Relaxed structures from a DFT study of interstitial H in amorphous InGaZnO4 of low density (4.75 g/cm³)

They can include metastable forms and reference structures, such as a clean host or a free molecule. Learned potentials proposed many of the starting structures, and made any amorphous part.

A periodic cell (24 Ga, 24 In, 96 O and 24 Zn atoms), relaxed in r2SCAN:
168
Lattice="13.7735 0 0 0 13.7735 0 0 0 13.7735" pbc="T T T"
O 11.76 0.161 0.134
O 3.631 9.64 0.072
Ga 12.947 1.558 0.255
O 2.521 7.007 0.263
O 5.783 7.711 0.268
Ga 2.116 11.042 0.376
O 8.778 2.375 0.459
O 5.579 2.635 0.647
O 10.005 5.466 0.583
In 10.664 8.994 0.649
O 0.673 12.35 0.647
O 6.761 10.749 0.744
Zn 4.553 0.917 0.756
Ga 2.523 5.218 0.784
Ga 7.552 7.208 0.862
Zn 12.458 12.174 0.872
Zn 6.864 12.61 0.858
O 2.729 0.647 1.111
O 12.495 4.96 1.414
O 7.33 5.372 1.378
O 8.604 13.484 1.418
In 4.035 7.839 1.497
In 7.395 1.569 1.769
Zn 5.65 4.237 1.892
O 4.104 5.356 1.871
O 13.327 2.033 1.977
O 5.842 0.16 2.116
Ga 11.001 5.848 2.115
O 2.729 11.481 2.092
O 1.574 4.585 2.249
O 9.966 10.193 2.205
O 11.042 7.648 2.284
Ga 13.656 3.87 2.365
Zn 7.054 9.948 2.515
O 7.68 8.035 2.559
O 11.68 12.707 2.575
O 5.058 9.485 2.817
In 9.721 12.124 2.903
In 2.345 13.488 2.913
O 7.052 3.172 3.024
Zn 12.738 0.414 3.131
Zn 8.259 4.746 3.097
O 3.114 7.564 3.294
Ga 3.903 10.811 3.304
Zn 9.925 8.709 3.409
O 10.13 4.947 3.476
O 3.623 1.237 3.778
In 2.902 5.491 3.774
Ga 5.172 0.246 3.87
O 7.927 11.073 3.883
O 0.64 13.547 3.97
O 13.08 4.032 4.08
O 4.152 12.47 4.156
O 9.596 2.158 4.446
O 7.196 5.703 4.428
Ga 7.55 7.459 4.354
In 11.164 3.521 4.611
O 4.07 3.872 4.638
O 6.731 0.551 4.71
In 4.445 8.388 4.731
Zn 7.683 2.294 4.758
O 12.181 1.13 4.913
O 9.586 12.982 4.881
O 9.087 8.293 5.017
O 3.309 10.134 4.983
Zn 7.63 12.696 5.035
Ga 10.432 0.731 5.331
Ga 3.304 2.331 5.26
O 6.433 8.592 5.304
O 1.535 5.643 5.382
O 4.345 6.462 5.435
In 5.716 4.803 5.603
O 1.515 2.392 5.689
In 0.361 0.631 5.844
Zn 3.015 11.783 5.805
In 8.008 9.909 5.87
In 0.306 4.125 5.981
O 6.778 3.099 6.17
O 12.018 3.73 6.517
O 6.958 11.612 6.498
O 4.151 1.269 6.591
Zn 2.89 6.176 6.635
O 1.934 13.075 6.627
O 10.309 1.332 7.115
Zn 5.872 1.875 7.273
O 3.372 4.496 7.598
O 5.967 5.255 7.593
O 9.303 9.877 7.588
Ga 3.183 0.134 7.703
O 13.365 1.308 7.697
Ga 11.801 2.322 7.693
O 6.861 0.326 7.888
Ga 6.114 12.421 7.932
Zn 8.689 0.822 7.962
O 4.195 12.265 8.111
O 0.646 4.146 8.182
O 2.421 6.941 8.397
O 7.608 7.739 8.595
Zn 0.954 2.121 8.847
Ga 4.748 4.492 8.839
Ga 6.981 6.085 8.805
O 4.804 9.111 8.828
Ga 2.121 5.024 8.919
Zn 9.4 8.414 8.901
In 8.898 11.312 8.997
O 2.592 1.124 9.094
O 9.602 13.164 9.143
O 5.553 2.8 9.155
O 12.874 6.822 9.17
O 6.814 11.388 9.271
O 11.68 3.143 9.371
Zn 3.965 7.517 9.511
In 3.774 10.675 9.65
O 8.594 1.944 9.727
O 7.953 4.733 9.654
In 0.872 7.821 9.665
In 6.676 9.328 9.665
In 13.172 4.731 9.831
O 5.438 6.102 9.909
Ga 7.16 3.1 10.063
O 3.335 4.231 10.17
Zn 4.053 1.667 10.257
O 2.339 9.285 10.346
O 8.757 9.768 10.379
Zn 10.145 3.028 10.5
O 1.312 5.827 10.533
O 9.836 7.348 10.507
Ga 9.362 0.39 10.62
O 0.409 2.81 10.607
O 5.078 0.039 10.694
Zn 8.999 5.697 11.03
In 11.872 7.419 10.987
O 13.351 8.95 10.982
Zn 12.554 2.006 11.214
O 10.778 1.215 11.401
O 12.22 5.455 11.489
O 3.611 7.099 11.469
O 4.807 10.964 11.467
O 6.516 8.557 11.598
Ga 2.885 5.311 11.657
Zn 6.594 0.638 11.833
O 6.624 2.677 11.793
Zn 8.618 8.481 11.846
O 9.742 4.155 11.94
Ga 4.46 12.702 12.033
O 3.614 2.075 12.145
Zn 1.693 2.675 12.133
In 5.694 6.574 12.058
O 8.401 13.74 12.101
O 7.636 5.968 12.457
In 2.45 8.503 12.473
O 4.587 4.901 12.644
Ga 5.021 3.14 12.697
Ga 13.07 9.501 12.752
O 2.779 12.389 12.789
O 0.628 1.175 12.885
O 12.28 2.849 12.968
O 1.949 4.415 13.005
O 11.908 8.024 13.031
In 5.645 9.773 13.123
In 11.588 4.723 13.244
O 5.612 13.448 13.31
O 1.028 9.715 13.362
In 9.826 0.687 13.548
In 8.392 4.322 13.584
O 11.926 10.614 13.646
Ga 1.67 13.662 13.588
O 8.772 8.298 13.711
